Relaxed surfaces of Te5Sb (C2221)

Miller indices refer to the conventional cell with roughly a = 14.6 Å, b = 4.4 Å, c = 26.4 Å. A slab's termination, or an adsorbate's site, needn't be the most stable one. Unless it was free, the lattice is the bulk crystal's, which may come from another functional.

A (316) slab (20 Sb and 100 Te atoms), relaxed in r2SCAN+D4 with the first 41 atoms held:
120
Lattice="9.9309 0 0 -2.1859 32.8707 0 0 0 27.3491" pbc="T T F"
Te 2.662 26.705 11.341
Te 6.367 26.093 11.381
Te 6.682 21.728 11.673
Te -0.444 21.598 11.843
Te -0.806 26.388 11.761
Te 0.325 0.379 11.909
Te 3.381 16.859 11.85
Te 2.787 13.078 12.06
Te 6.422 1.551 12.195
Sb -0.153 13.313 12.228
Sb 3.145 1.098 12.317
Sb 0.561 17.45 12.427
Te 3.307 21.761 12.401
Te 7.215 17.459 12.896
Te 6.177 8.43 13.016
Te 6.627 13.683 13.1
Te 3.419 8.876 13.194
Te 2.773 28.446 13.481
Te -0.049 8.562 13.616
Sb 5.712 28.672 13.661
Te 7.096 3.669 13.832
Te 3.345 4.25 13.833
Te -1.068 29.613 13.773
Te -0.03 3.542 14.005
Te 3.421 24.117 14.012
Te -0.284 24.729 13.972
Te 3.736 19.752 14.304
Te 6.179 24.412 14.392
Te 0.435 14.883 14.481
Te 6.541 19.622 14.474
Te 5.124 31.274 14.54
Te -0.159 11.102 14.691
Te 1.29 32.445 14.826
Sb 6.832 11.337 14.858
Sb -1.986 31.993 14.948
Te 0.361 19.785 15.032
Sb 7.545 15.475 15.058
Te 4.269 15.483 15.527
Te 3.231 6.454 15.647
Te 3.681 11.707 15.731
Te 0.473 6.9 15.825
Te -0.452 25.572 7.159
Sb 5.924 20.877 7.504
Te 3.069 21.271 7.677
Te 2.341 11.892 8.043
Te 2.255 17.609 8.005
Te -1.077 31.844 8.057
Te 5.78 12.393 8.236
Te 7.686 1.123 8.39
Te -0.404 12.1 8.481
Sb 1.55 32.614 8.48
Te 5.807 7.086 8.728
Te -0.475 27.853 8.743
Te 3.075 7.549 8.873
Te 0.018 23.587 8.994
Te 5.613 14.967 9.129
Te 2.249 28.274 9.115
Te 6.221 18.724 9.178
Te 2.81 23.595 9.222
Te 9.179 3.352 9.306
Te -0.487 7.647 9.305
Te 6.43 23.088 9.28
Te 3.211 2.328 9.392
Te 5.943 27.979 9.383
Sb 2.752 15.135 9.635
Sb 6.178 3.019 9.755
Sb 3.44 19.179 9.97
Te 0.264 19.417 10.208
Te 5.919 10.698 10.421
Te 8.974 10.227 10.469
Te -0.45 15.628 10.54
Te 2.871 10.591 10.629
Te 5.817 30.406 10.612
Sb -1.217 30.761 10.794
Te 1.953 31.606 11.148
Te 0.152 5.699 11.158
Te 3.035 5.771 11.211
Te 6.255 6.14 11.279
Te 0.031 26.575 16.09
Te 6.967 6.626 16.23
Sb 3.151 26.652 16.221
Te 6.122 27.352 16.217
Te 4.04 1.688 16.529
Te 0.253 2.277 16.546
Te 6.67 22.623 16.515
Te 7.364 1.655 16.655
Te 0.608 22.114 16.847
Te 0.866 17.814 16.868
Te 3.685 22.378 17.006
Te 7.312 12.931 17.127
Te 3.671 17.676 17.133
Te 2.488 29.328 17.155
Te 6.727 9.155 17.327
Sb 5.498 30.103 17.431
Sb 3.85 9.443 17.494
Te 7.212 17.864 17.523
Te -1.45 30.581 17.531
Sb 4.552 13.42 17.767
Te 0.56 9.792 17.948
Te 1.051 12.751 18.105
Te 3.506 4.937 18.196
Sb -0.036 25.043 18.513
Te 7.083 24.837 18.65
Te 7.316 5.431 18.723
Te 5.094 32.709 18.712
Te 3.746 0.2 18.858
Te 7.084 20.328 18.93
Te 0.11 5.478 18.969
Te 3.281 25.729 18.964
Te 0.981 0.011 19.091
Te 4.013 20.703 19.149
Te 0.088 20.853 19.167
Te 7.489 15.752 19.351
Te 4.368 10.938 19.722
Te 0.125 14.719 19.759
Te -1.416 27.087 19.82
Sb 2.793 28.379 19.829
Te 3.619 7.125 19.856
Sb 0.916 8.003 20.156
Te 5.394 29.304 20.232

A (116) slab (16 Sb and 80 Te atoms), relaxed in r2SCAN+D4 with the first 46 atoms held:
96
Lattice="7.721 0 0 -0.1427 36.5443 0 0 0 28.1502" pbc="T T F"
Te 5.995 26.336 11.505
Te 4.817 16.916 11.636
Te 7.043 31.492 11.606
Te 0.465 8.547 11.672
Te 2.118 4.062 11.791
Te 6.851 13.02 11.812
Te 0.265 22.341 11.784
Sb 5.281 35.463 11.766
Te 4.315 20.708 11.88
Te 4.494 30.421 12.047
Te 2.619 34.39 12.461
Sb 2.155 16.258 12.732
Sb 7.032 2.652 12.835
Te 5.372 6.861 12.75
Te 4.526 1.161 13.199
Te 3.938 11.665 13.218
Te 3.182 25.317 13.227
Te 0.972 29.91 13.246
Sb 1.809 20.396 13.382
Te 2.743 6.164 13.469
Te 0.416 10.484 13.77
Te 7.361 24.09 13.827
Te 6.666 34.344 14.104
Te 4.732 23.396 14.548
Te 7.228 15.615 14.577
Te 5.78 28.552 14.65
Te 6.923 5.607 14.715
Te 3.554 13.975 14.679
Te 0.855 1.122 14.835
Te 6.723 19.401 14.828
Sb 4.018 32.523 14.81
Te 5.588 10.08 14.856
Te 3.052 17.767 14.923
Te 3.231 27.481 15.091
Te 1.356 31.45 15.505
Te 4.109 3.92 15.794
Sb 0.892 13.317 15.776
Sb 5.626 36.256 15.879
Te 3.12 34.765 16.243
Te 2.675 8.724 16.262
Te 1.919 22.376 16.271
Te 7.43 26.97 16.289
Sb 0.546 17.455 16.426
Te 1.48 3.223 16.512
Te 6.874 7.544 16.814
Te 6.098 21.15 16.87
Te 3.341 35.656 7.405
Te 5.021 31.475 7.513
Te 1.492 3.729 7.875
Te 6.381 29.29 8.312
Te 2.153 21.522 8.414
Te 1.002 34.477 8.462
Sb 6.946 1.895 8.732
Te 1.401 25.239 8.742
Te 3.441 6.932 8.814
Te 2.377 11.219 9.075
Te 5.801 33.353 9.421
Te 4.089 0.722 9.543
Te 6.688 9.668 9.662
Sb 0.683 5.506 9.787
Sb 3.236 19.201 9.813
Te 5.365 14.67 10.13
Te 4.449 28.324 10.058
Te 5.825 4.003 10.164
Te 2.142 32.734 10.312
Te 3.957 9.04 10.402
Sb 2.652 23.319 10.437
Te 0.786 27.113 10.638
Te 1.789 13.291 10.752
Te 0.423 0.747 11.074
Te 0.82 18.652 11.362
Te 5.326 31.525 17.187
Te 4.077 25.919 17.409
Te 6.108 12.599 17.535
Te 5.574 16.414 17.626
Te 5.729 2.742 17.745
Te 2.441 11.081 17.683
Sb 2.527 29.88 17.657
Te 4.33 7.165 17.897
Te 3.733 20.147 17.924
Te 1.813 24.578 17.919
Te 1.837 14.792 17.974
Te 7.044 34.75 17.961
Te 0.101 28.502 18.517
Sb 4.043 33.672 18.724
Te 3.05 0.259 18.915
Sb 0.057 10.165 18.967
Te 1.337 5.886 19.234
Te 1.709 31.955 19.271
Te 0.388 0.265 19.54
Sb 7.166 14.203 19.511
Te 4.925 18.22 19.562
Te 5.513 4.584 19.834
Te 2.934 4.226 20.733
Te 1.359 8.24 20.728
Te 0.37 11.908 21.073

A (116) slab (16 Sb and 80 Te atoms), relaxed in r2SCAN+D4 with the first 46 atoms held:
96
Lattice="7.721 0 0 -0.1427 36.5443 0 0 0 28.1502" pbc="T T F"
Te 5.995 26.336 11.505
Te 4.817 16.916 11.636
Te 7.043 31.492 11.606
Te 0.465 8.547 11.672
Te 2.118 4.062 11.791
Te 6.851 13.02 11.812
Te 0.265 22.341 11.784
Sb 5.281 35.463 11.766
Te 4.315 20.708 11.88
Te 4.494 30.421 12.047
Te 2.619 34.39 12.461
Sb 2.155 16.258 12.732
Sb 7.032 2.652 12.835
Te 5.372 6.861 12.75
Te 4.526 1.161 13.199
Te 3.938 11.665 13.218
Te 3.182 25.317 13.227
Te 0.972 29.91 13.246
Sb 1.809 20.396 13.382
Te 2.743 6.164 13.469
Te 0.416 10.484 13.77
Te 7.361 24.09 13.827
Te 6.666 34.344 14.104
Te 4.732 23.396 14.548
Te 7.228 15.615 14.577
Te 5.78 28.552 14.65
Te 6.923 5.607 14.715
Te 3.554 13.975 14.679
Te 0.855 1.122 14.835
Te 6.723 19.401 14.828
Sb 4.018 32.523 14.81
Te 5.588 10.08 14.856
Te 3.052 17.767 14.923
Te 3.231 27.481 15.091
Te 1.356 31.45 15.505
Te 4.109 3.92 15.794
Sb 0.892 13.317 15.776
Sb 5.626 36.256 15.879
Te 3.12 34.765 16.243
Te 2.675 8.724 16.262
Te 1.919 22.376 16.271
Te 7.43 26.97 16.289
Sb 0.546 17.455 16.426
Te 1.48 3.223 16.512
Te 6.874 7.544 16.814
Te 6.098 21.15 16.87
Te 3.316 35.721 7.413
Te 5.052 31.469 7.491
Te 1.503 3.707 7.889
Te 6.403 29.291 8.331
Te 2.141 21.52 8.412
Te 0.98 34.485 8.475
Sb 6.943 1.892 8.739
Te 1.411 25.259 8.748
Te 3.437 6.922 8.812
Te 2.358 11.221 9.072
Te 5.805 33.366 9.376
Te 4.076 0.746 9.565
Te 6.696 9.672 9.668
Sb 0.696 5.508 9.781
Sb 3.229 19.207 9.807
Te 5.353 14.664 10.138
Te 4.455 28.334 10.076
Te 5.829 4.003 10.169
Te 2.165 32.746 10.295
Te 3.942 9.042 10.391
Sb 2.65 23.321 10.432
Te 0.799 27.114 10.663
Te 1.788 13.297 10.755
Te 0.42 0.739 11.078
Te 0.823 18.645 11.353
Te 5.334 31.52 17.184
Te 6.1 12.604 17.537
Te 5.555 16.389 17.617
Te 4.172 25.773 17.57
Te 5.722 2.734 17.747
Te 2.439 11.081 17.683
Sb 2.492 29.835 17.652
Te 4.331 7.172 17.899
Te 3.712 20.146 17.876
Te 7.077 34.732 17.93
Te 1.835 14.788 17.979
Te 1.835 24.559 17.954
Te 0.083 28.507 18.519
Sb 4.063 33.635 18.703
Te 3.058 0.33 18.889
Sb 0.048 10.175 18.96
Te 1.317 5.878 19.234
Te 1.748 31.93 19.288
Te 0.413 0.22 19.54
Sb 7.164 14.205 19.514
Te 4.855 18.19 19.537
Te 5.509 4.581 19.835
Te 2.929 4.234 20.735
Te 1.336 8.233 20.722
Te 0.368 11.906 21.074

A (102) slab (12 Sb and 60 Te atoms), relaxed in r2SCAN+D4 with the first 24 atoms held:
72
Lattice="4.4163 0 0 0 39.5801 0 0 0 28.5367" pbc="T T F"
Te 0.377 6.152 12.053
Sb 2.763 2.354 12.648
Te 1.901 20.844 12.59
Te 0.302 36.338 12.649
Te 2.328 26.91 12.915
Te 0.085 12.286 13.067
Sb 3.861 22.906 13.325
Te 2.123 32.382 13.338
Te 2.088 7.821 13.537
Te 2.515 39.447 13.927
Te 4.114 18.035 13.97
Te 1.831 14.193 14.141
Te 4.039 28.581 14.396
Te 0.307 3.328 14.61
Te 1.906 24.739 14.567
Te 4.296 34.954 15
Te 4.331 10.393 15.199
Sb 1.653 19.868 15.211
Te 2.293 30.488 15.47
Te 0.12 15.864 15.622
Sb 0.555 0.84 15.888
Te 2.51 6.437 15.888
Te 4.109 21.93 15.947
Te 2.585 36.622 16.484
Te 3.584 0.019 7.129
Te 4.181 15.389 7.656
Sb 0.386 36.671 7.907
Te 0.366 21.476 7.97
Te 2.341 6.806 8.189
Te 3.23 30.631 8.289
Sb 1.648 17.49 8.432
Te 4.202 2.203 8.603
Te 1.929 12.516 9
Te 0.341 34.036 9.023
Te 0.241 27.369 9.05
Te 4.076 8.696 9.243
Te 2.143 23.222 9.286
Te 2.619 37.496 9.568
Te 4.191 19.384 9.652
Te 2.118 4.913 10.242
Sb 3.847 14.365 10.232
Te 2.184 29.274 10.326
Te 0.377 25.062 10.565
Te 2.361 10.374 10.697
Te 0.349 0.934 10.984
Te 1.933 16.461 11.002
Sb 2.659 34.866 10.969
Te 0.358 31.205 11.45
Te 2.566 11.57 17.087
Te 4.141 26.314 17.534
Te 2.557 2.26 17.553
Sb 0.451 7.909 17.568
Te 0.152 32.4 17.84
Te 2.586 17.712 17.972
Te 4.392 13.501 18.211
Sb 1.639 28.41 18.305
Te 4.326 37.862 18.294
Te 1.983 23.39 18.885
Te 0.411 5.278 18.969
Te 4.351 19.552 19.251
Te 1.868 34.079 19.294
Te 2.549 8.738 19.513
Te 2.45 15.405 19.486
Te 4.137 30.259 19.536
Te 1.994 0.991 19.934
Sb 3.857 25.285 20.105
Te 1.022 12.144 20.248
Te 0.132 35.968 20.348
Sb 2.594 6.104 20.63
Te 2.574 21.298 20.567
Te 1.973 27.386 20.881
Te 1.376 3.175 21.408

A (114) slab (16 Sb and 80 Te atoms), relaxed in r2SCAN+D4 with the first 49 atoms held:
96
Lattice="7.721 0 0 -2.6688 31.262 0 0 0 30.4153" pbc="T T F"
Te 1.028 7.589 11.67
Sb 0.229 23.515 11.744
Te -2.452 30.952 12.004
Sb 1.837 27.385 12.067
Te 3.572 15.052 12.422
Te 1.991 19.588 12.361
Te 3.062 3.802 12.602
Te 5.287 22.598 12.636
Sb 5.741 11.342 12.706
Te -0.669 25.993 12.714
Sb 6.087 7.157 12.874
Te -0.558 18.624 13.002
Te 0.943 14.512 13.265
Te 1.728 30.649 13.335
Te 0.149 2.746 14.245
Te 2.934 10.647 14.317
Te 3.641 18.356 14.277
Te 1.614 22.873 14.256
Te 3.381 26.273 14.326
Te -0.737 9.064 14.729
Te -1.086 29.205 14.721
Te 3.439 6.886 14.808
Te 4.348 1.695 15.016
Te -0.235 5.297 15.228
Te 5.851 13.847 15.153
Sb -1.034 21.224 15.302
Sb 0.574 25.093 15.624
Te 4.006 28.661 15.562
Te 0.728 17.297 15.919
Te 2.309 12.761 15.98
Te 1.799 1.511 16.16
Te 4.024 20.307 16.193
Sb 4.478 9.05 16.264
Te -1.932 23.701 16.272
Sb 4.824 4.865 16.432
Te 5.899 16.333 16.56
Te -0.32 12.22 16.823
Te 0.465 28.358 16.893
Te 6.607 0.455 17.803
Te 2.377 16.065 17.835
Te 0.35 20.581 17.813
Te 1.671 8.356 17.875
Te 2.118 23.982 17.884
Te 5.721 6.773 18.287
Te 5.372 26.913 18.279
Te 2.176 4.594 18.366
Te 0.416 30.666 18.574
Te 4.588 11.556 18.711
Sb 5.424 18.932 18.86
Te 4.189 27.319 7.107
Te 5.296 15.307 7.153
Te -1.665 30.569 7.331
Te 3.992 2.307 7.641
Te 5.916 11.463 7.612
Te -1.571 22.69 7.577
Te 0.584 18.585 8.186
Sb 1.898 25.84 8.232
Te 1.386 1.864 8.349
Sb 3.572 29.597 8.515
Te 4.758 17.452 8.76
Te 3.653 21.863 8.755
Sb 6.447 13.698 9.148
Te -1.063 24.793 9.215
Te 0.715 28.126 9.236
Sb -0.665 9.495 9.397
Te 2.158 16.856 9.594
Te 5.582 1.662 9.805
Te 0.81 20.845 9.815
Te 1.503 5.073 10.658
Te 4.078 12.97 10.662
Te 2.971 25.122 10.808
Te 4.865 20.535 10.857
Te 4.717 28.495 10.887
Te 4.716 9.23 11.087
Te 0.482 11.366 11.103
Te 2.838 0.19 11.165
Te 5.588 3.974 11.428
Te -0.629 16.158 11.633
Te 6.322 3.036 18.752
Sb -0.858 22.865 18.895
Te 2.767 26.343 19.169
Te -0.895 15.184 19.255
Te 1.074 10.53 19.451
Te -2.137 30.514 19.712
Te 2.883 17.916 19.79
Sb 3.354 6.502 19.965
Te 4.496 14.072 19.98
Te 4.65 21.347 19.976
Sb 3.922 2.434 20.178
Te 6.23 10.045 20.343
Te -0.85 26.138 20.497
Te 2.616 29.574 21.291
Te 4.351 4.539 21.898
Te -0.929 28.416 22.084
Te 5.201 0.909 22.294
Te 4.246 28.349 23.132

A (114) slab (16 Sb and 80 Te atoms), relaxed in r2SCAN+D4 with the first 49 atoms held:
96
Lattice="7.721 0 0 -2.6688 31.262 0 0 0 30.4153" pbc="T T F"
Te 1.028 7.589 11.67
Sb 0.229 23.515 11.744
Te -2.452 30.952 12.004
Sb 1.837 27.385 12.067
Te 3.572 15.052 12.422
Te 1.991 19.588 12.361
Te 3.062 3.802 12.602
Te 5.287 22.598 12.636
Sb 5.741 11.342 12.706
Te -0.669 25.993 12.714
Sb 6.087 7.157 12.874
Te -0.558 18.624 13.002
Te 0.943 14.512 13.265
Te 1.728 30.649 13.335
Te 0.149 2.746 14.245
Te 2.934 10.647 14.317
Te 3.641 18.356 14.277
Te 1.614 22.873 14.256
Te 3.381 26.273 14.326
Te -0.737 9.064 14.729
Te -1.086 29.205 14.721
Te 3.439 6.886 14.808
Te 4.348 1.695 15.016
Te -0.235 5.297 15.228
Te 5.851 13.847 15.153
Sb -1.034 21.224 15.302
Sb 0.574 25.093 15.624
Te 4.006 28.661 15.562
Te 0.728 17.297 15.919
Te 2.309 12.761 15.98
Te 1.799 1.511 16.16
Te 4.024 20.307 16.193
Sb 4.478 9.05 16.264
Te -1.932 23.701 16.272
Sb 4.824 4.865 16.432
Te 5.899 16.333 16.56
Te -0.32 12.22 16.823
Te 0.465 28.358 16.893
Te 6.607 0.455 17.803
Te 2.377 16.065 17.835
Te 0.35 20.581 17.813
Te 1.671 8.356 17.875
Te 2.118 23.982 17.884
Te 5.721 6.773 18.287
Te 5.372 26.913 18.279
Te 2.176 4.594 18.366
Te 0.416 30.666 18.574
Te 4.588 11.556 18.711
Sb 5.424 18.932 18.86
Te 4.157 27.324 7.092
Te 5.292 15.312 7.172
Te -1.676 30.561 7.294
Te -1.737 22.926 7.491
Te 4.015 2.283 7.638
Te 5.916 11.464 7.614
Te 0.579 18.549 8.191
Sb 1.876 25.853 8.23
Te 1.405 1.831 8.341
Sb 3.558 29.592 8.53
Te 4.756 17.439 8.805
Te 3.596 21.926 8.77
Sb 6.456 13.696 9.155
Te 0.722 28.154 9.239
Te -1.116 24.88 9.257
Sb -0.668 9.494 9.396
Te 2.152 16.836 9.629
Te 0.784 20.847 9.734
Te 5.598 1.655 9.811
Te 1.497 5.069 10.662
Te 4.083 12.969 10.662
Te 4.888 20.567 10.815
Te 2.963 25.121 10.798
Te 4.725 28.49 10.893
Te 4.715 9.225 11.091
Te 0.485 11.36 11.103
Te 2.84 0.192 11.161
Te 5.59 3.975 11.427
Te -0.633 16.156 11.634
Te 6.318 3.035 18.754
Sb -0.856 22.864 18.897
Te 2.762 26.348 19.164
Te -0.839 15.119 19.407
Te 1.079 10.526 19.457
Te -2.134 30.522 19.714
Te 2.881 17.93 19.777
Sb 3.352 6.509 19.96
Te 4.501 14.063 20.002
Te 4.663 21.342 19.991
Sb 3.911 2.441 20.17
Te 6.231 10.037 20.337
Te -0.853 26.145 20.5
Te 2.6 29.567 21.298
Te 4.344 4.538 21.898
Te -0.935 28.425 22.085
Te 5.2 0.909 22.284
Te 4.239 28.356 23.14

A (315) slab (16 Sb and 80 Te atoms), relaxed in r2SCAN+D4 with the first 37 atoms held:
96
Lattice="9.9309 0 0 4.799 31.0065 0 0 0 25.5922" pbc="T T F"
Te 6.217 3.024 10.709
Te 5.608 27.462 10.698
Te 2.588 16.382 10.767
Te 9.313 26.855 10.79
Te 2.383 4.216 10.894
Sb 9.037 3.775 11.054
Te 2.138 11.14 11.129
Te 12.071 27.181 11.143
Te 9.311 11.6 11.268
Te 9.628 22.531 11.451
Te 12.433 22.415 11.632
Te 5.843 11.322 11.715
Te 6.327 17.694 12.041
Te 6.253 22.625 12.174
Te 3.057 6.465 12.346
Te 9.237 7.045 12.297
Te 5.862 6.353 12.528
Te 5.732 13.945 12.571
Sb 3.507 18.332 12.565
Sb 2.793 14.193 12.718
Te 5.718 29.378 12.683
Sb 8.658 29.619 12.843
Te 11.809 30.566 12.874
Te 10.161 18.381 13.032
Te 3.271 1.278 13.498
Te 12.593 25.716 13.487
Te 9.573 14.636 13.556
Te 6.367 25.109 13.579
Te 9.368 2.47 13.683
Sb 6.091 2.029 13.843
Te 9.123 9.394 13.918
Te 9.125 25.436 13.932
Te 6.365 9.854 14.057
Te 6.682 20.785 14.24
Te 9.487 20.67 14.421
Te 2.897 9.577 14.504
Te 3.381 15.948 14.83
Te 10.617 29.708 7.092
Te 6.294 21.959 7.576
Te 12.372 27.718 7.741
Sb 8.422 17.313 7.817
Te 5.716 18.104 7.982
Te 5.183 6.006 8.052
Sb 2.355 5.391 8.268
Te 8.96 5.367 8.307
Te 4.946 28.789 8.367
Te 5.191 12.863 8.547
Te 2.501 12.751 8.833
Te 2.056 8.045 8.927
Te 5.402 24.177 8.884
Te 8.818 13.071 8.959
Te 12.652 23.909 9.114
Te 9.308 19.52 9.225
Te 9.208 30.6 9.272
Te 9.21 24.403 9.424
Te 9.159 7.805 9.477
Te 10.079 1.615 9.729
Sb 6.519 20.168 9.825
Te 5.838 7.832 9.962
Sb 7.119 0.44 10.123
Sb 5.506 15.623 10.135
Te 8.543 15.613 10.148
Te 3.181 20.071 10.236
Te 3.408 20.959 14.781
Te 9.673 4.772 15.203
Te 3.253 4.73 15.252
Te 2.802 12.245 15.298
Sb 10.452 16.615 15.347
Te 6.041 5.365 15.429
Te 13.079 27.815 15.352
Te 9.183 28.669 15.477
Te 7.328 16.696 15.634
Sb 6.309 27.784 15.571
Sb 9.623 12.199 15.739
Sb 3.276 0.499 16.31
Te 9.567 24.089 16.339
Te 6.726 12.741 16.408
Te 6.482 0.686 16.479
Te 5.403 30.27 16.513
Te 6.34 7.79 16.678
Te 3.526 18.982 16.717
Te 13.123 23.85 16.736
Te 3.181 8.309 16.93
Te 6.953 19.011 16.986
Te 5.999 23.838 17.228
Te 10.301 8.019 17.423
Te 10.875 18.698 17.51
Te 2.995 3.164 17.561
Te 9.555 3.352 17.618
Te 10.327 14.246 17.579
Sb 12.834 26.425 17.835
Sb 7.575 14.906 17.863
Te 6.836 2.93 18.033
Te 10.045 26.161 18.08
Te 6.392 26.372 18.108
Te 9.689 10.531 18.185
